Relaxed structures from a DFT study of the fcc Rh(111) / 7.1 F atoms per nm² / fcc Rh(111) junction

They can include metastable forms and reference structures, such as a clean host or a free molecule. Learned potentials proposed many of the starting structures, and made any amorphous part.

The stack (F4Rh87), relaxed in r2SCAN under constraints:
91
Lattice="8.0627 0 0 -4.0313 6.9825 0 0 0 33" pbc="T T F"
Rh 0 1.552 6.5
Rh 2.688 1.552 6.5
Rh 5.375 1.552 6.5
Rh -1.344 3.879 6.5
Rh 1.344 3.879 6.5
Rh 4.031 3.879 6.5
Rh -2.688 6.207 6.5
Rh 0 6.207 6.5
Rh 2.688 6.207 6.5
Rh 1.344 0.776 8.694
Rh 4.031 0.776 8.694
Rh 6.719 0.776 8.694
Rh 0 3.103 8.694
Rh 2.688 3.103 8.694
Rh 5.375 3.103 8.694
Rh -1.344 5.431 8.694
Rh 1.344 5.431 8.694
Rh 4.031 5.431 8.694
Rh 6.713 2.322 10.844
Rh -2.683 4.657 10.836
Rh 4.023 6.98 10.844
Rh 2.69 0.009 10.867
Rh 1.345 2.328 10.854
Rh 4.034 2.329 10.858
Rh 0.01 4.652 10.868
Rh 2.69 4.655 10.858
Rh 1.334 6.976 10.871
Rh 2.69 1.541 13.017
Rh 0.01 1.557 13.022
Rh -1.339 3.888 13.027
Rh 1.335 3.887 13.017
Rh -2.677 6.206 13.026
Rh 5.369 1.544 13.085
Rh 4.059 3.895 13.069
Rh -0.001 6.207 13.077
Rh 2.678 6.207 13.085
F 2.204 2.825 15.047
Rh -0.007 0.015 15.218
Rh -1.335 2.314 15.217
Rh -2.527 4.749 15.233
Rh 5.47 0.055 15.347
Rh 4.231 2.41 15.341
Rh 2.858 4.788 15.339
F -0.68 5.814 15.427
F 1.847 0.708 15.621
F 0.192 3.572 15.622
Rh 7.008 0.942 17.521
Rh 5.667 3.272 17.518
Rh 4.325 5.598 17.518
Rh 1.66 0.95 17.65
Rh 4.327 0.947 17.582
Rh 0.311 3.288 17.65
Rh 2.994 3.279 17.609
Rh -1.021 5.615 17.591
Rh 1.64 5.601 17.582
Rh 0.293 1.719 19.74
Rh -1.063 4.049 19.747
Rh -2.398 6.362 19.747
Rh 2.987 1.721 19.767
Rh 5.676 1.72 19.756
Rh 1.641 4.052 19.767
Rh 4.332 4.051 19.751
Rh 0.295 6.376 19.766
Rh 2.985 6.381 19.756
Rh -2.402 4.817 21.947
Rh 0.285 0.159 21.95
Rh 2.973 0.164 21.966
Rh 5.661 0.163 21.96
Rh -1.062 2.492 21.951
Rh 1.627 2.49 21.964
Rh 4.318 2.49 21.963
Rh 0.286 4.817 21.966
Rh 2.974 4.818 21.963
Rh 1.632 0.94 24.133
Rh 4.32 0.94 24.133
Rh 7.007 0.94 24.133
Rh 0.289 3.268 24.133
Rh 2.976 3.268 24.133
Rh 5.664 3.268 24.133
Rh -1.055 5.595 24.133
Rh 1.632 5.595 24.133
Rh 4.32 5.595 24.133
Rh 0.289 1.716 26.327
Rh 2.976 1.716 26.327
Rh 5.664 1.716 26.327
Rh -1.055 4.044 26.327
Rh 1.632 4.044 26.327
Rh 4.32 4.044 26.327
Rh -2.399 6.371 26.327
Rh 0.289 6.371 26.327
Rh 2.976 6.371 26.327

The stack (F4Rh87), relaxed in r2SCAN under constraints:
91
Lattice="8.0627 0 0 -4.0313 6.9825 0 0 0 33" pbc="T T F"
Rh 0 1.552 6.5
Rh 2.688 1.552 6.5
Rh 5.375 1.552 6.5
Rh -1.344 3.879 6.5
Rh 1.344 3.879 6.5
Rh 4.031 3.879 6.5
Rh -2.688 6.207 6.5
Rh 0 6.207 6.5
Rh 2.688 6.207 6.5
Rh 1.344 0.776 8.694
Rh 4.031 0.776 8.694
Rh 6.719 0.776 8.694
Rh 0 3.103 8.694
Rh 2.688 3.103 8.694
Rh 5.375 3.103 8.694
Rh -1.344 5.431 8.694
Rh 1.344 5.431 8.694
Rh 4.031 5.431 8.694
Rh 1.336 2.326 10.846
Rh -0.004 4.648 10.846
Rh 5.368 4.651 10.848
Rh 4.024 6.979 10.848
Rh 2.691 0.001 10.866
Rh 5.382 0.003 10.863
Rh 4.038 2.332 10.863
Rh 6.71 2.323 10.855
Rh 2.685 4.654 10.89
Rh 2.671 1.553 12.969
Rh 1.334 3.874 13.021
Rh -2.689 6.206 13.022
Rh -0.008 6.192 12.969
Rh 0.015 1.566 13.06
Rh 5.381 1.554 13.105
Rh -1.324 3.885 13.06
Rh 4.051 3.887 13.114
Rh 2.705 6.218 13.115
F 2.582 1.839 14.985
F 0.194 5.972 14.986
F 1.089 3.733 15.149
Rh 0.193 0.147 15.324
Rh -1.048 2.499 15.326
Rh -2.464 4.75 15.327
Rh 5.751 0.239 15.424
Rh 4.428 2.534 15.424
Rh 2.923 4.79 15.425
F -1.809 6.716 15.6
Rh 1.675 0.989 17.618
Rh 4.371 0.969 17.617
Rh 7.071 0.983 17.565
Rh 0.359 3.306 17.558
Rh 3.024 3.291 17.61
Rh 5.734 3.3 17.566
Rh -0.989 5.604 17.618
Rh 1.677 5.624 17.61
Rh 4.354 5.614 17.572
Rh 0.346 1.745 19.744
Rh -1 4.075 19.745
Rh 3.029 1.74 19.777
Rh 5.724 1.75 19.785
Rh 1.686 4.072 19.772
Rh 4.372 4.069 19.779
Rh -2.354 6.395 19.771
Rh 0.337 6.402 19.777
Rh 3.025 6.402 19.779
Rh 0.338 0.195 21.955
Rh 3.023 0.19 21.986
Rh 5.709 0.19 21.98
Rh -1.001 2.52 21.951
Rh 1.683 2.521 21.98
Rh 4.368 2.515 21.979
Rh -2.345 4.843 21.955
Rh 0.341 4.845 21.98
Rh 3.024 4.845 21.979
Rh 1.683 0.967 24.146
Rh 4.37 0.967 24.146
Rh 7.058 0.967 24.146
Rh 0.339 3.295 24.146
Rh 3.027 3.295 24.146
Rh 5.714 3.295 24.146
Rh -1.005 5.622 24.146
Rh 1.683 5.622 24.146
Rh 4.37 5.622 24.146
Rh 0.339 1.743 26.34
Rh 3.027 1.743 26.34
Rh 5.714 1.743 26.34
Rh -1.005 4.071 26.34
Rh 1.683 4.071 26.34
Rh 4.37 4.071 26.34
Rh -2.348 6.398 26.34
Rh 0.339 6.398 26.34
Rh 3.027 6.398 26.34

The stack (F4Rh87), relaxed in r2SCAN under constraints:
91
Lattice="8.0627 0 0 -4.0313 6.9825 0 0 0 33" pbc="T T F"
Rh 0 1.552 6.5
Rh 2.688 1.552 6.5
Rh 5.375 1.552 6.5
Rh -1.344 3.879 6.5
Rh 1.344 3.879 6.5
Rh 4.031 3.879 6.5
Rh -2.688 6.207 6.5
Rh 0 6.207 6.5
Rh 2.688 6.207 6.5
Rh 1.344 0.776 8.694
Rh 4.031 0.776 8.694
Rh 6.719 0.776 8.694
Rh 0 3.103 8.694
Rh 2.688 3.103 8.694
Rh 5.375 3.103 8.694
Rh -1.344 5.431 8.694
Rh 1.344 5.431 8.694
Rh 4.031 5.431 8.694
Rh 0 0.001 10.866
Rh 5.381 0.004 10.877
Rh -1.343 2.328 10.866
Rh 1.337 2.323 10.873
Rh 4.034 2.327 10.871
Rh -2.687 4.656 10.862
Rh -0.002 4.654 10.875
Rh 2.688 4.658 10.871
Rh -1.345 6.98 10.875
Rh 0.003 6.209 13.046
Rh -0.01 1.547 13.085
Rh 2.678 1.548 13.052
Rh 5.374 1.558 13.081
Rh -1.343 3.881 13.07
Rh 1.335 3.873 13.052
Rh 4.029 3.879 13.064
Rh -2.687 6.208 13.07
Rh 2.692 6.204 13.082
Rh 4.041 0.778 15.228
Rh 2.694 3.108 15.222
Rh 5.371 3.092 15.217
Rh 1.349 5.439 15.228
Rh 4.018 5.436 15.216
Rh 1.335 0.775 15.281
Rh 6.715 0.776 15.283
Rh -0.007 3.099 15.281
Rh -1.317 5.448 15.265
F 4.885 4.373 17.245
Rh 2.671 1.562 17.421
Rh 1.344 3.859 17.42
Rh 0.149 6.292 17.43
Rh 0.086 1.601 17.542
Rh -1.153 3.955 17.535
Rh -2.527 6.335 17.534
F 6.028 0.376 17.634
F 4.527 2.256 17.82
F 2.873 5.119 17.822
Rh 2.979 0.167 19.716
Rh 1.633 2.494 19.724
Rh 0.29 4.823 19.715
Rh 0.292 0.166 19.778
Rh 5.694 0.183 19.79
Rh -1.053 2.496 19.777
Rh 4.345 2.5 19.844
Rh -2.384 4.829 19.808
Rh 2.995 4.839 19.845
Rh 2.974 3.267 21.946
Rh 1.634 0.947 21.966
Rh 4.315 0.928 21.957
Rh 7.009 0.943 21.972
Rh 0.294 3.269 21.966
Rh 5.667 3.269 21.972
Rh -1.05 5.6 21.962
Rh 1.619 5.599 21.957
Rh 4.321 5.6 21.972
Rh 0.282 1.714 24.132
Rh 2.969 1.714 24.132
Rh 5.657 1.714 24.132
Rh -1.062 4.042 24.132
Rh 1.625 4.042 24.132
Rh 4.313 4.042 24.132
Rh -2.406 6.369 24.132
Rh 0.282 6.369 24.132
Rh 2.969 6.369 24.132
Rh 0.282 0.162 26.326
Rh 2.969 0.162 26.326
Rh 5.657 0.162 26.326
Rh -1.062 2.49 26.326
Rh 1.625 2.49 26.326
Rh 4.313 2.49 26.326
Rh -2.406 4.817 26.326
Rh 0.282 4.817 26.326
Rh 2.969 4.817 26.326

The stack (F4Rh87), relaxed in r2SCAN under constraints:
91
Lattice="8.0627 0 0 -4.0313 6.9825 0 0 0 33" pbc="T T F"
Rh 0 1.552 6.5
Rh 2.688 1.552 6.5
Rh 5.375 1.552 6.5
Rh -1.344 3.879 6.5
Rh 1.344 3.879 6.5
Rh 4.031 3.879 6.5
Rh -2.688 6.207 6.5
Rh 0 6.207 6.5
Rh 2.688 6.207 6.5
Rh 1.344 0.776 8.694
Rh 4.031 0.776 8.694
Rh 6.719 0.776 8.694
Rh 0 3.103 8.694
Rh 2.688 3.103 8.694
Rh 5.375 3.103 8.694
Rh -1.344 5.431 8.694
Rh 1.344 5.431 8.694
Rh 4.031 5.431 8.694
Rh 2.682 0.003 10.878
Rh 5.363 0.004 10.862
Rh 8.052 0.004 10.854
Rh 1.336 2.336 10.854
Rh 4.037 2.334 10.867
Rh 6.708 2.334 10.865
Rh 5.372 4.646 10.867
Rh -0.01 4.664 10.862
Rh 2.678 4.661 10.853
Rh -0.02 1.563 13.016
Rh 2.665 1.574 12.98
Rh 3.994 3.901 13.03
Rh -2.717 6.215 12.98
Rh 5.369 1.557 13.11
Rh -1.352 3.883 13.109
Rh 1.334 3.883 13.051
Rh -0.007 6.211 13.102
Rh 2.68 6.213 13.051
F 2.79 1.857 15.005
F -2.901 5.967 15.005
F 3.691 4.076 15.163
Rh 6.811 0.68 15.305
Rh 0.129 3.072 15.306
Rh 1.535 5.32 15.295
Rh 4.312 0.593 15.407
Rh 5.523 3.019 15.405
Rh -1.045 5.281 15.406
F 0.771 1.108 15.526
Rh 0.275 4.507 17.547
Rh 2.965 4.499 17.529
Rh 1.612 6.824 17.547
Rh -1.101 2.191 17.555
Rh 1.617 2.2 17.593
Rh 4.282 2.183 17.599
Rh -2.434 4.514 17.599
Rh -3.78 6.817 17.593
Rh -1.093 6.84 17.6
Rh 0.253 1.409 19.748
Rh 1.607 3.731 19.724
Rh 2.951 6.059 19.723
Rh 2.943 1.403 19.76
Rh 5.633 1.402 19.76
Rh -1.083 3.735 19.76
Rh 4.291 3.733 19.757
Rh -2.428 6.065 19.76
Rh 0.268 6.055 19.766
Rh 6.978 0.628 21.935
Rh 0.263 2.961 21.935
Rh 1.607 5.284 21.93
Rh 1.599 0.633 21.966
Rh 4.286 0.632 21.96
Rh 2.947 2.959 21.961
Rh 5.632 2.96 21.958
Rh -1.087 5.29 21.959
Rh 4.29 5.285 21.961
Rh -1.084 2.183 24.126
Rh 1.603 2.183 24.126
Rh 4.291 2.183 24.126
Rh -2.428 4.51 24.126
Rh 0.259 4.51 24.126
Rh 2.947 4.51 24.126
Rh -3.772 6.837 24.126
Rh -1.084 6.837 24.126
Rh 1.603 6.837 24.126
Rh 0.259 1.407 26.321
Rh 2.947 1.407 26.321
Rh 5.635 1.407 26.321
Rh -1.084 3.734 26.321
Rh 1.603 3.734 26.321
Rh 4.291 3.734 26.321
Rh -2.428 6.062 26.321
Rh 0.259 6.062 26.321
Rh 2.947 6.062 26.321

The stack (F4Rh87), relaxed in r2SCAN under constraints:
91
Lattice="8.0627 0 0 -4.0313 6.9825 0 0 0 33" pbc="T T F"
Rh 0 1.552 6.5
Rh 2.688 1.552 6.5
Rh 5.375 1.552 6.5
Rh -1.344 3.879 6.5
Rh 1.344 3.879 6.5
Rh 4.031 3.879 6.5
Rh -2.688 6.207 6.5
Rh 0 6.207 6.5
Rh 2.688 6.207 6.5
Rh 1.344 0.776 8.694
Rh 4.031 0.776 8.694
Rh 6.719 0.776 8.694
Rh 0 3.103 8.694
Rh 2.688 3.103 8.694
Rh 5.375 3.103 8.694
Rh -1.344 5.431 8.694
Rh 1.344 5.431 8.694
Rh 4.031 5.431 8.694
Rh 0 0.007 10.868
Rh 2.674 0.007 10.858
Rh 5.362 0.008 10.865
Rh 1.337 2.322 10.868
Rh 4.02 2.335 10.86
Rh 6.704 2.336 10.857
Rh -0.014 4.662 10.865
Rh 2.678 4.659 10.875
Rh 5.363 4.661 10.86
Rh -0.035 1.571 13.029
Rh 1.312 3.89 12.999
Rh -0.017 6.216 13.03
Rh 2.662 6.228 12.999
Rh 2.678 1.554 13.093
Rh 5.372 1.561 13.059
Rh -1.354 3.876 13.06
Rh 4.01 3.891 13.07
Rh -2.694 6.213 13.094
F 1.186 3.623 15.057
F 2.831 6.47 15.056
F -0.319 1.735 15.151
Rh 4.213 0.732 15.313
Rh -1.215 5.296 15.312
Rh 1.563 0.65 15.374
Rh 3.076 2.927 15.367
Rh 5.653 2.943 15.351
Rh 4.378 5.182 15.367
F 0.802 5.744 15.636
Rh 0.228 1.416 17.596
Rh 2.915 1.407 17.581
Rh 5.633 1.403 17.566
Rh -1.088 3.727 17.566
Rh 1.601 3.719 17.62
Rh 4.293 3.725 17.594
Rh -2.452 6.076 17.581
Rh 2.951 6.058 17.62
Rh 0.25 6.06 17.675
Rh -1.096 2.181 19.765
Rh 1.597 2.17 19.779
Rh 4.287 2.177 19.775
Rh -2.431 4.504 19.775
Rh 0.254 4.49 19.777
Rh 2.948 4.501 19.768
Rh -3.771 6.837 19.779
Rh -1.075 6.824 19.766
Rh 1.61 6.84 19.777
Rh 1.59 0.628 21.968
Rh 4.286 0.622 21.983
Rh 6.97 0.625 21.98
Rh 0.252 2.953 21.98
Rh 2.941 2.951 21.961
Rh 5.63 2.951 21.982
Rh -1.087 5.279 21.983
Rh 1.597 5.28 21.984
Rh 4.286 5.28 21.961
Rh 0.253 1.401 24.151
Rh 2.941 1.401 24.151
Rh 5.628 1.401 24.151
Rh -1.09 3.729 24.151
Rh 1.597 3.729 24.151
Rh 4.285 3.729 24.151
Rh -2.434 6.056 24.151
Rh 0.253 6.056 24.151
Rh 2.941 6.056 24.151
Rh -1.09 2.177 26.345
Rh 1.597 2.177 26.345
Rh 4.285 2.177 26.345
Rh -2.434 4.505 26.345
Rh 0.253 4.505 26.345
Rh 2.941 4.505 26.345
Rh -3.778 6.832 26.345
Rh -1.09 6.832 26.345
Rh 1.597 6.832 26.345

The stack (F4Rh85), relaxed in r2SCAN under constraints:
89
Lattice="8.0627 0 0 -4.0313 6.9825 0 0 0 33" pbc="T T F"
Rh 0 1.552 6.5
Rh 2.688 1.552 6.5
Rh 5.375 1.552 6.5
Rh -1.344 3.879 6.5
Rh 1.344 3.879 6.5
Rh 4.031 3.879 6.5
Rh -2.688 6.207 6.5
Rh 0 6.207 6.5
Rh 2.688 6.207 6.5
Rh 1.344 0.776 8.694
Rh 4.031 0.776 8.694
Rh 6.719 0.776 8.694
Rh 0 3.103 8.694
Rh 2.688 3.103 8.694
Rh 5.375 3.103 8.694
Rh -1.344 5.431 8.694
Rh 1.344 5.431 8.694
Rh 4.031 5.431 8.694
Rh -0.001 0.001 10.874
Rh -1.342 2.329 10.869
Rh 1.343 2.329 10.874
Rh 4.036 2.324 10.864
Rh -2.682 4.653 10.865
Rh 0.002 4.654 10.869
Rh 2.687 4.654 10.873
Rh -1.34 6.977 10.865
Rh 1.343 6.98 10.869
Rh 2.694 1.555 13.045
Rh 4.032 3.873 13.045
Rh 5.387 1.546 13.078
Rh 0.006 1.556 13.072
Rh -1.336 3.872 13.081
Rh 1.344 3.88 13.105
Rh -2.681 6.204 13.052
Rh 0.012 6.207 13.081
Rh 2.688 6.201 13.074
Rh 1.347 0.799 15.215
Rh 6.7 0.789 15.234
Rh -1.32 5.419 15.199
Rh 4.014 5.418 15.215
Rh 4.009 0.766 15.252
Rh -0.006 3.101 15.282
Rh 2.675 3.112 15.258
Rh 5.375 3.13 15.25
Rh 1.345 5.441 15.283
F 7.328 0.424 17.377
Rh 2.64 1.573 17.377
Rh 5.235 1.636 17.381
F -0.055 3.026 17.389
Rh 3.992 3.912 17.378
F -1.275 5.394 17.385
F 1.386 5.512 17.389
Rh -3.017 6.398 17.38
Rh 1.352 0.796 19.545
Rh 4.012 0.765 19.507
Rh 6.7 0.788 19.53
Rh -0.003 3.1 19.487
Rh 2.678 3.108 19.503
Rh 5.376 3.126 19.509
Rh 1.348 5.438 19.487
Rh 4.018 5.415 19.545
Rh -1.316 5.416 19.566
Rh 5.388 1.544 21.7
Rh 0.008 1.554 21.7
Rh 2.696 1.553 21.725
Rh -1.334 3.869 21.693
Rh 1.347 3.878 21.67
Rh 4.035 3.871 21.725
Rh -2.676 6.201 21.721
Rh 0.014 6.204 21.693
Rh 2.69 6.201 21.7
Rh -1.339 2.325 23.868
Rh 1.349 2.325 23.868
Rh 4.036 2.325 23.868
Rh -2.683 4.653 23.868
Rh 0.005 4.653 23.868
Rh 2.693 4.653 23.868
Rh -4.026 6.98 23.868
Rh -1.339 6.98 23.868
Rh 1.349 6.98 23.868
Rh 1.349 0.773 26.063
Rh 4.036 0.773 26.063
Rh 6.724 0.773 26.063
Rh 0.005 3.101 26.063
Rh 2.693 3.101 26.063
Rh 5.38 3.101 26.063
Rh -1.339 5.428 26.063
Rh 1.349 5.428 26.063
Rh 4.036 5.428 26.063

The stack (F4Rh86), relaxed in r2SCAN under constraints:
90
Lattice="8.0627 0 0 -4.0313 6.9825 0 0 0 33" pbc="T T F"
Rh 0 1.552 6.5
Rh 2.688 1.552 6.5
Rh 5.375 1.552 6.5
Rh -1.344 3.879 6.5
Rh 1.344 3.879 6.5
Rh 4.031 3.879 6.5
Rh -2.688 6.207 6.5
Rh 0 6.207 6.5
Rh 2.688 6.207 6.5
Rh 1.344 0.776 8.694
Rh 4.031 0.776 8.694
Rh 6.719 0.776 8.694
Rh 0 3.103 8.694
Rh 2.688 3.103 8.694
Rh 5.375 3.103 8.694
Rh -1.344 5.431 8.694
Rh 1.344 5.431 8.694
Rh 4.031 5.431 8.694
Rh 5.373 0 10.869
Rh 8.061 0.001 10.875
Rh -1.345 2.33 10.869
Rh 1.344 2.329 10.874
Rh 4.034 2.326 10.864
Rh -2.682 4.655 10.868
Rh 0.002 4.654 10.867
Rh 2.686 4.653 10.873
Rh -1.341 6.977 10.868
Rh 5.385 1.548 13.073
Rh 0.004 1.554 13.064
Rh 2.69 1.554 13.052
Rh -1.347 3.879 13.073
Rh 1.341 3.882 13.102
Rh 4.032 3.877 13.052
Rh -2.689 6.209 13.062
Rh 0 6.212 13.073
Rh 2.689 6.204 13.065
Rh 1.342 0.792 15.244
Rh 6.703 0.787 15.226
Rh 2.72 3.086 15.241
Rh -1.327 5.423 15.215
Rh 4.018 5.425 15.243
Rh 1.337 5.464 15.25
Rh 4.016 0.767 15.26
Rh -0.031 3.095 15.251
Rh 5.378 3.125 15.259
F 7.248 0.469 17.438
Rh 2.639 1.529 17.444
Rh 5.245 1.63 17.447
Rh 1.525 3.774 17.439
Rh 4.027 3.933 17.444
Rh -3.11 6.45 17.446
F -0.506 3.07 17.463
F -1.378 5.451 17.45
F 1.119 5.883 17.464
Rh 1.335 0.796 19.646
Rh 4.009 0.77 19.632
Rh -0.039 3.099 19.645
Rh 2.711 3.089 19.644
Rh 5.369 3.127 19.633
Rh 4.009 5.428 19.647
Rh 1.329 5.468 19.644
Rh 6.692 0.792 19.67
Rh -1.336 5.428 19.682
Rh -0.005 1.556 21.84
Rh 2.677 1.56 21.847
Rh 5.374 1.552 21.836
Rh -1.357 3.882 21.833
Rh 1.327 3.889 21.802
Rh 4.019 3.882 21.847
Rh -2.695 6.21 21.842
Rh -0.009 6.216 21.832
Rh 2.68 6.21 21.839
Rh 2.679 0.005 23.998
Rh 5.367 0.005 23.998
Rh 8.054 0.005 23.998
Rh 1.335 2.332 23.998
Rh 4.023 2.332 23.998
Rh 6.711 2.332 23.998
Rh -0.008 4.66 23.998
Rh 2.679 4.66 23.998
Rh 5.367 4.66 23.998
Rh 1.335 0.78 26.193
Rh 4.023 0.78 26.193
Rh 6.711 0.78 26.193
Rh -0.008 3.108 26.193
Rh 2.679 3.108 26.193
Rh 5.367 3.108 26.193
Rh -1.352 5.435 26.193
Rh 1.335 5.435 26.193
Rh 4.023 5.435 26.193

The stack (F4Rh87), relaxed in r2SCAN under constraints:
91
Lattice="8.0627 0 0 -4.0313 6.9825 0 0 0 33" pbc="T T F"
Rh 0 1.552 6.5
Rh 2.688 1.552 6.5
Rh 5.375 1.552 6.5
Rh -1.344 3.879 6.5
Rh 1.344 3.879 6.5
Rh 4.031 3.879 6.5
Rh -2.688 6.207 6.5
Rh 0 6.207 6.5
Rh 2.688 6.207 6.5
Rh 1.344 0.776 8.694
Rh 4.031 0.776 8.694
Rh 6.719 0.776 8.694
Rh 0 3.103 8.694
Rh 2.688 3.103 8.694
Rh 5.375 3.103 8.694
Rh -1.344 5.431 8.694
Rh 1.344 5.431 8.694
Rh 4.031 5.431 8.694
Rh 5.386 0.007 10.846
Rh -1.341 2.333 10.879
Rh 1.345 2.328 10.858
Rh 4.034 2.327 10.852
Rh -0.001 4.66 10.857
Rh 2.688 4.658 10.852
Rh 5.369 4.651 10.857
Rh -4.024 6.981 10.878
Rh -1.339 6.979 10.857
Rh 2.683 1.548 13.027
Rh -1.33 3.862 13.027
Rh 1.338 3.878 13.028
Rh -2.697 6.228 13.026
Rh -0.003 6.205 13.025
Rh 0.014 1.56 13.078
Rh 5.396 1.557 13.074
Rh 4.018 3.872 13.07
Rh 2.702 6.223 13.075
F -2.158 4.958 15.077
Rh 4.086 0.783 15.212
Rh 2.586 3.044 15.213
Rh 1.378 5.474 15.212
Rh 6.669 0.748 15.323
Rh 5.254 2.995 15.321
Rh 3.878 5.381 15.321
F 0.761 1.991 15.487
F 2.238 0.094 15.633
F -0.141 4.219 15.633
Rh 3.765 2.176 17.516
Rh 2.423 4.503 17.517
Rh 1.076 6.829 17.522
Rh 1.046 2.158 17.607
Rh 6.449 2.172 17.578
Rh 5.094 4.494 17.61
Rh 3.761 6.827 17.577
Rh -0.284 4.486 17.658
Rh -1.634 6.825 17.657
Rh -0.27 6.053 19.748
Rh -0.273 1.395 19.768
Rh 2.422 1.411 19.752
Rh 5.101 1.391 19.754
Rh -1.618 3.72 19.767
Rh 1.087 3.723 19.752
Rh 3.755 3.721 19.751
Rh -2.964 6.051 19.767
Rh 2.41 6.051 19.754
Rh 2.428 2.956 21.949
Rh 1.084 0.627 21.966
Rh 3.772 0.632 21.954
Rh 6.457 0.628 21.959
Rh -0.261 2.956 21.966
Rh 5.112 2.954 21.964
Rh -1.603 5.283 21.964
Rh 1.087 5.283 21.954
Rh 3.769 5.282 21.964
Rh 1.08 2.178 24.134
Rh 3.768 2.178 24.134
Rh 6.455 2.178 24.134
Rh -0.264 4.505 24.134
Rh 2.424 4.505 24.134
Rh 5.111 4.505 24.134
Rh -1.608 6.833 24.134
Rh 1.08 6.833 24.134
Rh 3.768 6.833 24.134
Rh -0.264 1.402 26.328
Rh 2.424 1.402 26.328
Rh 5.111 1.402 26.328
Rh -1.608 3.73 26.328
Rh 1.08 3.73 26.328
Rh 3.768 3.73 26.328
Rh -2.951 6.057 26.328
Rh -0.264 6.057 26.328
Rh 2.424 6.057 26.328

The stack (F4Rh87), relaxed in r2SCAN under constraints:
91
Lattice="8.0627 0 0 -4.0313 6.9825 0 0 0 33" pbc="T T F"
Rh 0 1.552 6.5
Rh 2.688 1.552 6.5
Rh 5.375 1.552 6.5
Rh -1.344 3.879 6.5
Rh 1.344 3.879 6.5
Rh 4.031 3.879 6.5
Rh -2.688 6.207 6.5
Rh 0 6.207 6.5
Rh 2.688 6.207 6.5
Rh 1.344 0.776 8.694
Rh 4.031 0.776 8.694
Rh 6.719 0.776 8.694
Rh 0 3.103 8.694
Rh 2.688 3.103 8.694
Rh 5.375 3.103 8.694
Rh -1.344 5.431 8.694
Rh 1.344 5.431 8.694
Rh 4.031 5.431 8.694
Rh -1.34 2.329 10.834
Rh 5.363 4.652 10.842
Rh 4.023 6.974 10.842
Rh 2.688 0 10.852
Rh 5.377 0 10.858
Rh 1.353 2.322 10.866
Rh 4.033 2.328 10.858
Rh 2.672 4.645 10.882
Rh 0 4.665 10.865
Rh 0.001 1.558 13.022
Rh 2.682 1.557 13.015
Rh -1.339 3.878 13.021
Rh -2.676 6.213 13.019
Rh 0.002 6.201 13.016
Rh 5.405 1.569 13.068
Rh 1.333 3.874 13.082
Rh 4.024 3.88 13.089
Rh 2.684 6.202 13.09
F 3.563 0.508 15.045
Rh 0.031 0.002 15.22
Rh -1.135 2.449 15.249
Rh -2.671 4.683 15.221
Rh 5.597 0.104 15.348
Rh 4.232 2.47 15.347
F 0.756 3.54 15.275
Rh 2.812 4.727 15.366
F 1.55 1.28 15.607
F -0.803 5.359 15.606
Rh 7.011 0.945 17.507
Rh 5.67 3.27 17.507
Rh 4.311 5.591 17.507
Rh 4.332 0.949 17.597
Rh 1.654 0.954 17.631
Rh 0.311 3.28 17.563
Rh 2.972 3.266 17.572
Rh -1.032 5.607 17.63
Rh 1.627 5.595 17.572
Rh 0.276 1.729 19.746
Rh 5.665 1.719 19.749
Rh -1.053 4.03 19.746
Rh -2.41 6.367 19.73
Rh 2.981 1.718 19.768
Rh 1.623 4.042 19.761
Rh 4.321 4.051 19.754
Rh 0.29 6.379 19.768
Rh 2.981 6.373 19.755
Rh 1.624 0.94 21.962
Rh 4.318 0.943 21.974
Rh 7.003 0.939 21.96
Rh 0.281 3.266 21.966
Rh 2.975 3.272 21.97
Rh 5.658 3.269 21.961
Rh -1.062 5.591 21.962
Rh 1.632 5.597 21.97
Rh 4.314 5.595 21.962
Rh 0.285 0.165 24.128
Rh 2.973 0.165 24.128
Rh 5.66 0.165 24.128
Rh -1.059 2.493 24.128
Rh 1.629 2.493 24.128
Rh 4.316 2.493 24.128
Rh -2.402 4.82 24.128
Rh 0.285 4.82 24.128
Rh 2.973 4.82 24.128
Rh 0.285 1.717 26.323
Rh 2.973 1.717 26.323
Rh 5.66 1.717 26.323
Rh -1.059 4.045 26.323
Rh 1.629 4.045 26.323
Rh 4.316 4.045 26.323
Rh -2.402 6.372 26.323
Rh 0.285 6.372 26.323
Rh 2.973 6.372 26.323
